Relaxed crystal structures

SrMgSi (Pnma), relaxed in LAK:
{"group": "Pnma", "cell": {"a": 7.817, "b": 4.603, "c": 8.439}, "sites": [["Sr", "4c", 0.0131, 0.25, 0.1854], ["Mg", "4c", 0.1425, 0.25, 0.5648], ["Si", "4c", 0.2836, 0.25, 0.8923]]}

Sr2CaP2 (Cmc21), relaxed in LAK:
{"group": "Cmc2_1", "cell": {"a": 4.515, "b": 17.218, "c": 7.819}, "sites": [["Sr", "4a", 0, 0.0436, 0], ["Sr", "4a", 0, 0.2033, 0.3438], ["Ca", "4a", 0, 0.4035, 0.148], ["P", "4a", 0, 0.1789, 0.7442], ["P", "4a", 0, 0.4411, 0.7921]]}

Sr2CaP2 (Pnma), relaxed in LAK:
{"group": "Pbnm", "cell": {"a": 11.589, "b": 11.567, "c": 4.407}, "sites": [["Sr", "4c", 0.869, 0.0522, 0.25], ["Sr", "4c", 0.5535, 0.8854, 0.25], ["Ca", "4c", 0.182, 0.2184, 0.25], ["P", "4c", 0.3087, 0.9929, 0.25], ["P", "4c", 0.5185, 0.3084, 0.25]]}

Sr3Zn2P4 (C2/m), relaxed in LAK:
{"group": "C2/m", "cell": {"a": 15.955, "b": 4.241, "c": 6.797, "beta": 112.96}, "sites": [["Sr", "2a", 0, 0, 0], ["Sr", "4i", 0.1422, 0, 0.5737], ["Zn", "4i", 0.3266, 0, 0.0319], ["P", "4i", 0.2061, 0, 0.1818], ["P", "4i", 0.4892, 0, 0.3261]]}
